Relaxed structures from a DFT study of one NO molecule in phosphosilicate glass with one P to eight Si (modelled as Si32P4O74)

They can include metastable forms, forms that only their symmetry keeps from distorting, and reference structures, such as a clean host or a free molecule. Many lattices were held, and may come from another functional. Learned potentials proposed many of the starting structures, and made any amorphous part.

A cell of the film with one added NO (1 N, 75 O, 4 P and 32 Si atoms, net moment 1 μB), relaxed in r2SCAN+rVV10:
112
Lattice="12.1253 0.0608 -0.2685 0.059 11.2453 0.1404 -0.2671 0.1407 11.6367" pbc="T T T"
O 11.185 3.57 0.055
O 2.455 4.013 0.054
Si 11.03 7.202 0.077
O 3.074 10.438 0.155
Si 6.455 7.981 0.316
O 5.043 8.764 0.312
Si 9.085 9.662 0.311
O 5.444 0.073 0.632
O 7.153 2.041 0.567
O 7.644 9.017 0.671
Si 3.524 3.097 0.828
Si 4.439 10.119 0.937
O 0.919 0.137 1.288
O 6.321 6.768 1.365
O 11.022 6.743 1.638
O 9.655 10.396 1.611
O 2.775 1.946 1.667
O 4.327 4.045 1.858
Si 7.618 2.333 2.102
O 8.494 3.698 2.28
Si 1.568 1.146 2.378
O 4.205 9.912 2.512
O 1.685 6.511 2.583
O 8.541 1.177 2.723
O 0.409 2.113 2.927
O 6.25 2.578 2.97
Si 5.997 6.736 2.951
P 10.557 6.948 3.106
Si 9.198 10.924 3.066
Si 5.238 3.829 3.162
O 6.048 5.204 3.429
O 9.49 5.858 3.363
O 4.587 7.448 3.369
O 10.121 8.281 3.467
O 2.221 0.366 3.615
Si 9.236 4.258 3.599
O 7.181 7.555 3.67
O 7.956 10.114 3.679
O 10.687 3.612 3.821
P 1.171 5.949 3.811
Si 4.35 8.998 3.834
O 1.097 4.404 3.911
O 11.82 6.469 3.951
O 10.473 10.92 4.048
Si 0.098 3.116 4.13
O 4.286 3.582 4.447
Si 7.217 8.955 4.48
O 3.038 9.282 4.737
O 5.668 9.421 4.692
O 8.34 4.023 4.921
O 2.006 6.399 5.077
Si 2.246 10.669 5.054
O 0.719 10.349 5.433
Si 11.26 10.615 5.418
O 0.442 2.443 5.551
O 7.953 8.659 5.872
Si 4.507 3.869 6.02
O 2.941 0.208 6.107
O 10.919 0.685 6.179
O 6.05 4.234 6.297
Si 7.651 4.478 6.317
O 10.795 9.336 6.295
O 3.622 5.175 6.488
P 2.172 5.764 6.531
O 8.025 6.032 6.534
Si 11.757 1.995 6.589
O 3.968 2.588 6.806
O 1.098 4.858 6.904
Si 7.999 7.561 7.046
O 10.72 3.098 7.143
Si 3.792 1.029 7.188
O 5.25 0.39 7.402
O 2.312 7.05 7.398
O 8.199 3.567 7.546
Si 10.471 9.026 7.847
O 6.661 7.759 7.898
O 9.305 7.908 7.93
O 0.623 1.493 8.035
Si 9.566 3.103 8.268
O 7.684 11.248 8.383
O 3.069 0.968 8.638
O 10.121 10.403 8.606
O 11.722 8.425 8.668
O 4.336 7.589 8.909
Si 6.15 11.273 8.866
O 9.456 1.683 9.031
Si 2.801 7.221 8.967
Si 1.763 1.779 9.124
O 2.054 3.355 9.204
Si 5.791 8.194 9.153
Si 9.038 11.386 9.249
O 5.368 4.591 9.28
O 9.939 4.231 9.376
O 5.723 9.797 9.373
O 2.534 5.841 9.726
O 2.024 8.403 9.718
O 5.929 1.129 9.913
N 6.378 4.538 9.86
Si 1.713 4.555 10.211
O 0.115 4.902 10.176
Si 0.516 8.645 10.229
O 6.435 7.518 10.477
O 1.328 1.29 10.592
P 10.85 4.633 10.57
O 0.39 10.142 10.808
O 8.724 10.9 10.763
O 10.239 6.047 10.886
Si 5.591 1.536 11.445
O 4.328 2.561 11.445
O 0.112 7.639 11.444
O 9.783 8.586 11.47
Si 1.324 11.183 11.611

A cell of the film with one added NO (1 N, 75 O, 4 P and 32 Si atoms, net moment 1 μB), relaxed in r2SCAN+rVV10:
112
Lattice="12.1253 0.0608 -0.2685 0.059 11.2453 0.1404 -0.2671 0.1407 11.6367" pbc="T T T"
O 11.235 3.565 0.023
O 2.462 4.027 0.056
Si 11.02 7.203 0.086
O 3.068 10.442 0.156
Si 6.44 7.978 0.304
O 5.032 8.765 0.307
Si 9.073 9.662 0.302
O 5.437 0.078 0.628
O 7.146 2.044 0.574
O 7.631 9.015 0.652
Si 3.52 3.101 0.833
Si 4.435 10.123 0.935
O 0.912 0.133 1.289
O 6.312 6.767 1.359
O 11.002 6.743 1.647
O 9.641 10.39 1.607
O 2.764 1.948 1.662
O 4.322 4.041 1.87
Si 7.614 2.332 2.108
O 8.491 3.698 2.286
Si 1.56 1.145 2.376
O 4.208 9.915 2.51
O 1.674 6.513 2.585
O 8.543 1.177 2.723
O 0.397 2.111 2.922
Si 5.992 6.737 2.945
O 6.249 2.578 2.98
P 10.547 6.946 3.119
Si 9.191 10.92 3.062
Si 5.238 3.829 3.171
O 6.048 5.206 3.43
O 9.482 5.854 3.381
O 4.582 7.448 3.365
O 10.111 8.278 3.482
O 2.218 0.371 3.614
Si 9.229 4.253 3.609
O 7.178 7.556 3.662
O 7.944 10.117 3.671
O 10.68 3.607 3.83
P 1.163 5.947 3.812
Si 4.347 8.998 3.831
O 1.087 4.402 3.904
O 11.814 6.468 3.957
O 10.464 10.912 4.047
Si 0.092 3.112 4.128
O 4.291 3.586 4.459
Si 7.213 8.954 4.475
O 3.035 9.282 4.731
O 5.663 9.415 4.694
O 8.329 4.013 4.928
Si 2.242 10.668 5.049
O 2.003 6.388 5.078
O 0.715 10.341 5.421
Si 11.258 10.607 5.413
O 0.447 2.434 5.544
O 7.956 8.659 5.862
Si 4.503 3.866 6.034
O 2.932 0.203 6.109
O 10.923 0.678 6.175
O 6.047 4.23 6.325
Si 7.649 4.478 6.325
O 10.799 9.33 6.297
O 3.616 5.172 6.499
P 2.163 5.754 6.533
O 8.022 6.034 6.527
Si 11.757 1.991 6.581
O 3.961 2.581 6.81
O 1.091 4.843 6.9
Si 7.998 7.564 7.039
O 10.712 3.095 7.117
Si 3.783 1.022 7.192
O 5.24 0.381 7.406
O 2.288 7.041 7.401
O 8.205 3.581 7.561
Si 10.467 9.027 7.849
O 6.66 7.763 7.888
O 9.3 7.909 7.927
O 0.615 1.503 8.038
Si 9.579 3.11 8.263
O 7.689 11.29 8.374
O 3.058 0.964 8.64
O 10.114 10.407 8.599
O 11.708 8.422 8.681
O 4.319 7.654 8.868
Si 6.157 11.284 8.865
O 9.476 1.695 9.036
Si 2.803 7.226 8.961
Si 1.756 1.782 9.127
Si 5.79 8.203 9.141
O 2.053 3.357 9.209
N 5.588 4.697 9.248
Si 9.042 11.4 9.245
O 9.981 4.247 9.352
O 5.763 9.803 9.382
O 2.594 5.832 9.718
O 2.009 8.382 9.73
O 5.923 1.135 9.912
O 6.408 4.297 9.972
Si 1.736 4.569 10.208
O 0.146 4.953 10.169
Si 0.505 8.641 10.239
O 6.406 7.505 10.467
O 1.321 1.294 10.595
P 10.884 4.647 10.553
O 0.386 10.144 10.804
O 8.722 10.903 10.755
O 10.246 6.043 10.891
Si 5.587 1.543 11.443
O 4.325 2.571 11.447
O 0.104 7.649 11.465
O 9.77 8.582 11.467
Si 1.317 11.185 11.61

A cell of the film with one added NO (1 N, 75 O, 4 P and 32 Si atoms, net moment 1 μB), relaxed in r2SCAN+rVV10:
112
Lattice="12.1253 0.0608 -0.2685 0.059 11.2453 0.1404 -0.2671 0.1407 11.6367" pbc="T T T"
O 11.203 3.551 0.035
O 2.451 4.026 0.048
Si 11.036 7.212 0.062
O 3.087 10.454 0.161
Si 6.454 7.979 0.326
O 5.049 8.775 0.332
Si 9.097 9.661 0.285
O 7.146 2.068 0.529
O 7.653 9.02 0.629
O 5.443 0.091 0.671
Si 3.508 3.102 0.828
Si 4.443 10.128 0.957
O 0.912 0.124 1.289
O 6.342 6.798 1.411
O 11.028 6.809 1.636
O 9.678 10.354 1.604
O 2.744 1.953 1.654
O 4.305 4.035 1.874
Si 7.62 2.328 2.067
O 8.51 3.679 2.269
Si 1.552 1.142 2.376
O 4.193 9.911 2.526
O 1.686 6.491 2.566
O 8.52 1.143 2.666
O 0.382 2.092 2.934
O 6.256 2.577 2.939
Si 5.996 6.738 2.988
Si 9.189 10.898 3.042
P 10.559 6.954 3.108
Si 5.236 3.818 3.164
O 9.497 5.849 3.317
O 6.037 5.196 3.43
O 4.583 7.452 3.396
O 10.116 8.268 3.522
O 2.228 0.374 3.607
Si 9.233 4.257 3.59
O 7.944 10.076 3.634
O 10.677 3.606 3.842
P 1.171 5.931 3.795
O 7.173 7.524 3.754
O 1.092 4.386 3.891
O 11.823 6.453 3.937
Si 4.345 9.005 3.852
O 10.449 10.925 4.04
Si 0.088 3.106 4.133
O 4.314 3.552 4.465
Si 7.212 8.96 4.5
O 5.664 9.435 4.702
O 3.033 9.294 4.754
O 8.315 4.047 4.902
O 2.009 6.376 5.06
Si 2.241 10.685 5.051
N 6.696 1.297 5.4
O 0.709 10.371 5.413
Si 11.25 10.629 5.404
O 7.814 1.034 5.605
O 0.448 2.445 5.556
O 7.942 8.721 5.908
Si 4.529 3.865 6.034
O 2.929 0.237 6.101
O 10.91 0.698 6.164
O 6.043 4.334 6.319
Si 7.651 4.527 6.306
O 10.798 9.351 6.288
O 3.587 5.135 6.495
P 2.149 5.748 6.52
O 8.072 6.074 6.494
Si 11.745 2.003 6.587
O 4.044 2.573 6.84
O 1.055 4.866 6.89
Si 8.021 7.587 7.05
O 10.707 3.111 7.127
Si 3.794 1.019 7.199
O 5.217 0.308 7.434
O 2.3 7.038 7.382
O 8.194 3.621 7.539
Si 10.485 9.051 7.842
O 6.693 7.723 7.927
O 9.324 7.93 7.936
O 0.594 1.496 8.047
Si 9.553 3.127 8.251
O 7.666 11.228 8.404
O 3.048 0.968 8.636
O 10.126 10.429 8.598
O 11.744 8.452 8.65
Si 2.807 7.21 8.944
O 4.343 7.569 8.864
Si 6.135 11.225 8.896
O 9.425 1.704 9.004
Si 1.744 1.779 9.125
O 2.041 3.354 9.198
Si 5.798 8.147 9.167
Si 9.034 11.401 9.243
O 9.941 4.242 9.369
O 5.742 9.747 9.412
O 2.549 5.829 9.705
O 2.042 8.392 9.708
O 5.893 1.092 9.925
Si 1.711 4.559 10.203
O 0.116 4.919 10.168
Si 0.535 8.646 10.216
O 6.397 7.463 10.505
O 1.322 1.296 10.598
P 10.858 4.631 10.564
O 0.412 10.139 10.802
O 8.746 10.929 10.766
O 10.242 6.036 10.907
Si 5.573 1.537 11.447
O 4.315 2.569 11.443
O 0.119 7.635 11.422
O 9.789 8.589 11.417
Si 1.33 11.185 11.613

A cell of the film with one added NO (1 N, 75 O, 4 P and 32 Si atoms, net moment 1 μB), relaxed in r2SCAN+rVV10:
112
Lattice="12.1253 0.0608 -0.2685 0.059 11.2453 0.1404 -0.2671 0.1407 11.6367" pbc="T T T"
O 11.203 3.577 0.041
O 2.448 4.028 0.06
Si 11.038 7.211 0.057
O 3.089 10.452 0.144
Si 6.457 7.971 0.328
O 5.05 8.764 0.333
Si 9.091 9.666 0.285
O 7.152 2.056 0.539
O 7.654 9.012 0.639
O 5.443 0.085 0.658
Si 3.511 3.108 0.835
Si 4.442 10.123 0.946
O 0.928 0.119 1.295
O 6.345 6.785 1.407
O 11.031 6.768 1.622
O 9.663 10.395 1.588
O 2.758 1.953 1.662
O 4.301 4.053 1.876
Si 7.612 2.333 2.079
O 8.497 3.688 2.276
Si 1.564 1.141 2.381
O 4.185 9.912 2.515
O 1.695 6.502 2.576
O 8.515 1.16 2.7
O 0.391 2.093 2.932
O 6.24 2.58 2.937
Si 5.999 6.734 2.985
Si 9.186 10.91 3.041
P 10.562 6.949 3.092
Si 5.227 3.823 3.167
O 9.499 5.851 3.33
O 6.035 5.196 3.442
O 4.588 7.453 3.385
O 10.119 8.275 3.468
O 2.237 0.377 3.617
Si 9.231 4.258 3.594
O 7.946 10.075 3.621
O 7.176 7.525 3.744
O 10.675 3.6 3.832
P 1.172 5.938 3.799
Si 4.348 9.006 3.839
O 1.086 4.393 3.888
O 11.824 6.466 3.935
O 10.448 10.924 4.037
Si 0.088 3.108 4.128
O 4.296 3.553 4.461
Si 7.214 8.961 4.489
O 3.042 9.287 4.749
O 5.668 9.441 4.686
O 8.323 4.044 4.912
Si 2.238 10.67 5.047
O 2.007 6.372 5.071
O 6.808 1.282 5.428
O 0.706 10.332 5.381
Si 11.255 10.612 5.394
O 0.449 2.45 5.553
N 7.908 1.009 5.701
O 7.943 8.72 5.897
Si 4.514 3.849 6.033
O 2.897 0.215 6.119
O 10.95 0.676 6.167
O 6.037 4.292 6.312
Si 7.641 4.52 6.308
O 10.796 9.335 6.276
O 3.584 5.123 6.505
P 2.148 5.742 6.53
O 8.033 6.075 6.489
Si 11.747 2.004 6.582
O 4.029 2.55 6.825
O 1.051 4.864 6.902
Si 8.009 7.589 7.042
O 10.682 3.097 7.099
Si 3.772 1.002 7.205
O 5.188 0.285 7.444
O 2.305 7.032 7.391
O 8.185 3.635 7.555
Si 10.476 9.042 7.831
O 6.687 7.75 7.924
O 9.321 7.914 7.922
O 0.586 1.534 8.062
Si 9.549 3.121 8.245
O 7.65 11.247 8.386
O 3.032 0.968 8.646
O 10.103 10.421 8.575
O 11.732 8.456 8.653
O 4.342 7.588 8.873
Si 6.124 11.232 8.899
O 9.422 1.699 9
Si 2.809 7.218 8.952
Si 1.741 1.796 9.137
O 2.063 3.366 9.21
Si 5.8 8.159 9.175
Si 9.021 11.398 9.228
O 9.962 4.231 9.359
O 5.754 9.757 9.438
O 2.559 5.843 9.725
O 2.034 8.403 9.701
O 5.892 1.108 9.921
Si 1.721 4.569 10.213
O 0.127 4.925 10.167
Si 0.529 8.656 10.214
O 6.405 7.462 10.504
O 1.318 1.309 10.61
P 10.864 4.641 10.556
O 8.725 10.912 10.745
O 0.407 10.151 10.797
O 10.244 6.051 10.875
Si 5.576 1.54 11.45
O 0.121 7.645 11.424
O 9.794 8.596 11.437
O 4.323 2.577 11.453
Si 1.333 11.19 11.612

A cell of the film with one added NO (1 N, 75 O, 4 P and 32 Si atoms, net moment 1 μB), relaxed in r2SCAN+rVV10:
112
Lattice="12.1253 0.0608 -0.2685 0.059 11.2453 0.1404 -0.2671 0.1407 11.6367" pbc="T T T"
O 10.05 8.429 -0.115
O 2.384 3.915 0.016
O 11.012 3.525 0.12
Si 11.008 7.166 0.089
O 3.09 10.411 0.097
Si 6.506 7.982 0.353
O 5.079 8.74 0.376
Si 9.091 9.655 0.354
O 5.444 0.064 0.626
O 7.125 2.067 0.55
Si 3.499 3.069 0.805
O 7.66 9.033 0.765
Si 4.435 10.11 0.932
O 0.963 0.115 1.327
O 6.414 6.719 1.342
O 11.074 6.706 1.649
O 9.672 10.43 1.622
O 2.786 1.936 1.7
O 4.297 4.06 1.795
Si 7.581 2.346 2.095
O 8.475 3.698 2.301
Si 1.582 1.143 2.423
O 4.106 9.978 2.493
O 1.766 6.38 2.634
O 8.476 1.172 2.722
O 6.204 2.598 2.943
Si 5.979 6.74 2.905
O 0.424 2.119 2.986
Si 5.187 3.848 3.117
P 10.589 6.94 3.107
O 4.567 7.513 3.119
Si 9.149 10.925 3.064
O 5.985 5.216 3.41
O 9.533 5.844 3.378
O 10.139 8.275 3.437
Si 9.219 4.255 3.62
O 2.21 0.405 3.696
O 7.134 7.538 3.69
O 7.925 10.085 3.661
Si 4.29 8.984 3.768
O 10.655 3.572 3.866
P 1.207 5.922 3.885
O 11.864 6.507 3.963
O 1.074 4.392 4.08
O 10.415 10.918 4.051
Si 0.072 3.096 4.203
O 4.217 3.597 4.387
Si 7.141 8.955 4.467
O 2.939 9.228 4.641
O 5.599 9.452 4.61
O 8.294 4.067 4.929
Si 2.189 10.606 5.054
O 1.938 6.412 5.188
O 0.649 10.312 5.409
Si 11.195 10.578 5.409
O 0.39 2.475 5.662
O 4.374 7.079 5.748
O 7.858 8.679 5.876
Si 4.441 3.776 5.973
O 10.837 0.656 6.161
P 3.159 6.416 6.195
O 5.968 4.191 6.283
Si 7.563 4.494 6.315
O 10.732 9.306 6.297
O 2.935 11.28 6.318
O 3.384 4.912 6.547
Si 11.682 1.921 6.646
N 11.097 5.934 6.553
O 7.895 6.049 6.577
O 3.935 2.443 6.678
Si 7.883 7.592 7.058
Si 3.746 0.93 7.179
O 10.68 3.032 7.253
O 5.209 0.32 7.41
O -0.05 5.581 7.384
O 2.44 7.043 7.42
O 8.134 3.572 7.527
O 6.553 7.819 7.913
O 9.197 7.935 7.946
Si 10.399 9.015 7.852
O 0.55 1.338 8.058
Si 9.451 3.069 8.302
O 7.607 11.073 8.423
O 3.038 0.979 8.639
O 10.092 10.412 8.601
O 11.649 8.412 8.68
Si 6.073 11.2 8.892
O 9.283 1.648 9.037
Si 2.782 7.161 9.027
Si 1.692 1.721 9.119
O 1.858 3.326 9.126
O 4.339 7.407 9.161
Si 5.742 8.174 9.226
Si 8.96 11.325 9.261
O 9.794 4.194 9.428
O 5.532 9.771 9.424
O 2.35 5.794 9.72
O 1.976 8.375 9.689
O 5.917 1.1 9.904
Si 1.581 4.486 10.207
O -0.02 4.803 10.231
Si 0.475 8.615 10.224
O 6.551 7.594 10.499
O 1.3 1.258 10.608
P 10.709 4.582 10.627
O 8.704 10.861 10.785
O 10.15 6.019 10.926
O 0.375 10.096 10.856
Si 5.576 1.525 11.432
O 4.299 2.537 11.414
O 0.081 7.572 11.412
Si 1.328 11.147 11.632

A cell of the film with one added NO (1 N, 75 O, 4 P and 32 Si atoms, net moment 1 μB), relaxed in r2SCAN+rVV10:
112
Lattice="12.1253 0.0608 -0.2685 0.059 11.2453 0.1404 -0.2671 0.1407 11.6367" pbc="T T T"
O 2.387 3.906 0.009
O 11.004 3.52 0.12
Si 11.001 7.181 0.078
O 3.087 10.42 0.103
Si 9.085 9.657 0.338
Si 6.488 7.978 0.355
O 5.064 8.741 0.386
O 7.13 2.061 0.541
O 5.442 0.063 0.643
O 7.65 9.035 0.733
Si 3.498 3.062 0.804
Si 4.427 10.113 0.944
O 0.951 0.116 1.326
O 6.407 6.734 1.367
O 11.073 6.763 1.646
O 9.674 10.394 1.625
O 2.781 1.93 1.697
O 4.297 4.049 1.797
Si 7.595 2.34 2.083
O 8.499 3.686 2.29
Si 1.571 1.144 2.419
O 4.091 9.977 2.502
O 1.763 6.311 2.59
O 8.483 1.157 2.704
O 6.223 2.6 2.934
Si 5.969 6.745 2.928
O 0.417 2.127 2.978
Si 5.194 3.838 3.115
P 10.605 6.945 3.114
Si 9.154 10.912 3.061
O 4.556 7.516 3.151
O 9.542 5.846 3.349
O 5.973 5.216 3.419
O 10.163 8.269 3.498
Si 9.233 4.26 3.607
O 2.19 0.405 3.695
O 7.124 7.535 3.722
O 7.93 10.077 3.663
Si 4.282 8.995 3.785
O 10.671 3.59 3.882
P 1.222 5.892 3.863
O 11.88 6.473 3.941
O 10.421 10.92 4.048
O 1.108 4.369 4.112
Si 0.083 3.089 4.212
O 4.236 3.562 4.389
Si 7.136 8.963 4.481
O 5.597 9.471 4.613
O 2.935 9.244 4.662
O 8.301 4.079 4.912
O 1.976 6.435 5.133
Si 2.181 10.623 5.065
O 0.644 10.328 5.436
Si 11.185 10.583 5.416
O 0.393 2.437 5.659
O 4.372 7.117 5.8
O 7.844 8.704 5.897
Si 4.458 3.779 5.971
O 10.808 0.66 6.168
P 3.154 6.423 6.188
O 5.98 4.217 6.275
Si 7.577 4.513 6.299
O 10.72 9.312 6.302
O 2.934 11.316 6.315
O 3.388 4.916 6.515
Si 11.679 1.909 6.65
O 7.927 6.066 6.552
O 3.972 2.458 6.709
O 11.122 6.061 6.719
Si 7.889 7.599 7.063
Si 3.752 0.941 7.189
N -0.024 5.395 7.169
O 10.703 3.046 7.258
O 5.202 0.299 7.419
O 2.385 7.009 7.41
O 8.153 3.591 7.508
O 6.56 7.783 7.925
Si 10.395 9.029 7.86
O 9.193 7.953 7.959
O 0.543 1.316 8.063
Si 9.459 3.085 8.296
O 7.608 11.071 8.427
O 3.036 0.99 8.644
O 10.098 10.424 8.614
O 11.655 8.424 8.669
Si 6.072 11.182 8.897
O 9.281 1.661 9.022
Si 2.763 7.152 9.011
Si 1.683 1.72 9.12
O 1.832 3.327 9.118
O 4.32 7.403 9.112
Si 5.731 8.149 9.222
Si 8.96 11.34 9.263
O 9.794 4.203 9.429
O 5.544 9.747 9.426
O 2.349 5.791 9.726
O 1.975 8.374 9.68
O 5.909 1.079 9.912
Si 1.573 4.486 10.207
O -0.024 4.816 10.248
Si 0.476 8.622 10.217
O 6.504 7.554 10.51
O 1.297 1.264 10.611
P 10.704 4.585 10.635
O 0.378 10.102 10.85
O 8.707 10.891 10.793
O 10.14 6.018 10.944
Si 5.575 1.516 11.436
O 4.3 2.53 11.416
O 0.075 7.578 11.4
O 9.771 8.578 11.481
Si 1.325 11.152 11.633

A cell of the film with one added NO (1 N, 75 O, 4 P and 32 Si atoms, net moment 1 μB), relaxed in r2SCAN+rVV10:
112
Lattice="12.1253 0.0608 -0.2685 0.059 11.2453 0.1404 -0.2671 0.1407 11.6367" pbc="T T T"
Si 10.951 7.196 0.03
Si 9.088 9.655 0.248
O 3.031 10.417 0.242
Si 6.462 8.016 0.33
O 5.032 8.767 0.284
O 7.146 2.019 0.53
O 7.618 9.101 0.638
O 5.412 0.065 0.677
Si 3.527 3.06 0.788
Si 4.424 10.094 0.97
O 0.862 0.194 1.312
O 0.47 4.696 1.429
O 6.36 6.848 1.426
N 11.543 4.361 1.503
O 10.975 7.049 1.647
O 9.723 10.241 1.597
O 2.765 1.943 1.663
O 4.341 4.003 1.812
Si 7.642 2.262 2.066
O 8.589 3.573 2.27
Si 1.575 1.153 2.411
O 4.229 9.842 2.538
O 8.531 1.051 2.623
O 1.748 6.556 2.688
O 6.28 2.545 2.938
Si 6.016 6.718 2.999
Si 9.215 10.819 3.021
O 0.472 2.13 3.054
Si 5.255 3.79 3.119
P 10.509 6.976 3.122
O 9.528 5.785 3.201
O 6.068 5.161 3.369
O 4.6 7.403 3.443
O 2.256 0.307 3.583
Si 9.276 4.212 3.58
O 9.998 8.209 3.681
O 7.968 10.038 3.664
O 7.189 7.477 3.799
P 1.173 5.998 3.891
O 11.79 6.471 3.916
Si 4.364 8.961 3.88
O 10.702 3.585 4.003
O 10.497 10.864 3.991
O 1.126 4.453 4.072
Si 0.138 3.142 4.25
O 4.304 3.565 4.412
Si 7.231 8.923 4.528
O 5.684 9.406 4.718
O 8.286 4.077 4.846
O 3.057 9.266 4.782
Si 2.261 10.659 5.055
O 1.92 6.513 5.176
O 0.728 10.354 5.432
Si 11.261 10.608 5.381
O 0.527 2.458 5.658
Si 4.492 3.9 5.982
O 7.931 8.699 5.951
O 2.945 0.245 6.082
O 10.887 0.707 6.086
Si 7.622 4.532 6.249
O 6.008 4.382 6.251
O 10.782 9.359 6.289
O 3.537 5.154 6.448
O 8.113 6.047 6.525
Si 11.741 1.961 6.607
P 2.132 5.825 6.593
O 4.036 2.601 6.794
O 1.028 4.979 7.017
O 10.705 3.084 7.114
Si 8.021 7.561 7.084
Si 3.802 1.048 7.173
O 5.234 0.36 7.404
O 8.126 3.529 7.421
O 2.383 7.1 7.448
Si 10.473 9.085 7.848
O 6.662 7.63 7.931
O 9.307 7.964 7.979
O 0.523 1.372 8.09
Si 9.493 3.137 8.169
O 7.683 11.222 8.388
O 3.04 0.992 8.602
O 11.757 8.5 8.629
O 10.142 10.479 8.592
Si 6.143 11.213 8.853
O 9.386 1.758 9
Si 2.8 7.21 9.038
O 4.355 7.483 9.047
Si 8.977 0.193 9.101
Si 1.706 1.732 9.114
O 1.919 3.324 9.139
O 9.826 4.423 9.139
Si 5.814 8.114 9.187
O 5.729 9.723 9.321
O 2.423 5.817 9.719
O 2.033 8.402 9.784
O 5.908 1.034 9.924
Si 1.629 4.51 10.175
O 0.022 4.842 10.213
Si 0.503 8.649 10.233
P 10.691 4.576 10.419
O 6.493 7.505 10.523
O 1.345 1.255 10.604
O 8.768 10.966 10.77
O 0.363 10.117 10.881
O 10.166 5.937 11.002
O 10.588 3.405 11.293
O 9.685 8.542 11.295
Si 5.581 1.489 11.44
O 4.324 2.518 11.404
O 0.03 7.583 11.367
O 2.202 4.083 11.609
Si 1.294 11.178 11.661

A cell of the film with one added NO (1 N, 75 O, 4 P and 32 Si atoms, net moment 1 μB), relaxed in r2SCAN+rVV10:
112
Lattice="12.1253 0.0608 -0.2685 0.059 11.2453 0.1404 -0.2671 0.1407 11.6367" pbc="T T T"
Si 11.074 7.149 0.088
Si 9.098 9.559 0.243
Si 6.396 7.946 0.279
O 5.016 8.773 0.373
O 3.077 10.465 0.41
O 5.495 0.1 0.609
O 7.08 2.167 0.6
O 7.636 8.946 0.556
Si 3.429 3.2 0.82
N 10.515 3.229 0.984
Si 4.516 10.149 1.038
O 0.835 0.202 1.309
O 6.316 6.733 1.336
O 11.091 4.051 1.598
O 9.659 10.216 1.594
O 2.517 2.178 1.664
O 10.951 6.844 1.672
O 4.282 4.055 1.889
Si 7.548 2.28 2.162
Si 1.491 1.19 2.415
O 8.454 3.592 2.497
O 1.637 6.334 2.502
O 8.463 1.044 2.613
O 4.483 9.961 2.63
Si 6.007 6.684 2.925
O 6.168 2.51 3.021
Si 9.153 10.81 3.013
O 0.297 1.969 3.159
Si 5.195 3.803 3.184
P 10.526 6.915 3.159
O 4.609 7.422 3.35
O 6.053 5.154 3.407
O 9.523 5.761 3.384
O 2.336 0.373 3.517
O 10.053 8.203 3.619
O 7.893 10.022 3.619
O 7.208 7.457 3.666
Si 9.206 4.206 3.786
P 1.144 5.864 3.777
O 11.829 6.451 3.941
Si 4.444 8.957 3.892
O 1.033 4.331 3.961
O 10.398 10.853 4.033
O 10.62 3.513 4.131
Si 0.052 3.061 4.304
O 4.255 3.619 4.485
Si 7.273 8.845 4.493
O 3.078 9.271 4.694
O 5.728 9.249 4.848
O 2.019 6.362 4.999
Si 2.287 10.669 4.958
O 8.257 4.102 5.076
O 0.736 10.348 5.24
Si 11.294 10.572 5.341
O 0.536 2.455 5.719
O 8.12 8.588 5.824
O 2.942 0.192 6.05
O 10.998 0.634 6.114
Si 4.441 3.886 6.064
O 10.917 9.319 6.299
O 5.962 4.281 6.414
Si 7.56 4.524 6.473
O 3.531 5.174 6.53
P 2.103 5.81 6.494
Si 11.735 1.946 6.65
O 7.931 6.066 6.749
O 3.911 2.58 6.809
O 0.986 4.962 6.877
O 10.586 3.003 7.041
Si 8.068 7.629 7.11
Si 3.749 1.015 7.166
O 2.251 7.129 7.315
O 5.219 0.414 7.435
O 8.118 3.588 7.676
O 6.779 8.074 7.933
Si 10.538 9.091 7.853
O 9.403 7.941 7.959
O 0.458 1.51 8.226
O 7.62 0.143 8.294
Si 9.553 3.141 8.261
O 10.116 10.497 8.53
O 2.963 0.925 8.575
O 4.334 7.869 8.62
O 11.77 8.522 8.719
Si 6.082 0.144 8.771
Si 2.877 7.285 8.838
Si 9.003 0.211 9.126
O 9.473 1.774 9.131
O 10.102 4.446 9.107
Si 5.772 8.357 9.121
Si 1.73 1.78 9.168
O 2.081 3.35 9.158
O 2.883 5.815 9.491
O 5.746 9.932 9.503
O 2.065 8.302 9.771
O 5.888 1.278 9.92
O 0.356 5.293 9.85
Si 1.893 4.671 10.043
P 11.188 4.696 10.189
Si 0.579 8.657 10.277
O 6.235 7.5 10.416
O 1.474 1.301 10.672
O 0.504 10.163 10.834
O 8.797 10.865 10.754
O 11.589 3.452 10.86
O 10.505 5.854 10.995
O 9.75 8.45 11.355
Si 5.544 1.616 11.467
O 4.225 2.561 11.502
O 0.141 7.687 11.507
O 2.268 4.351 11.574
Si 1.363 11.216 11.697
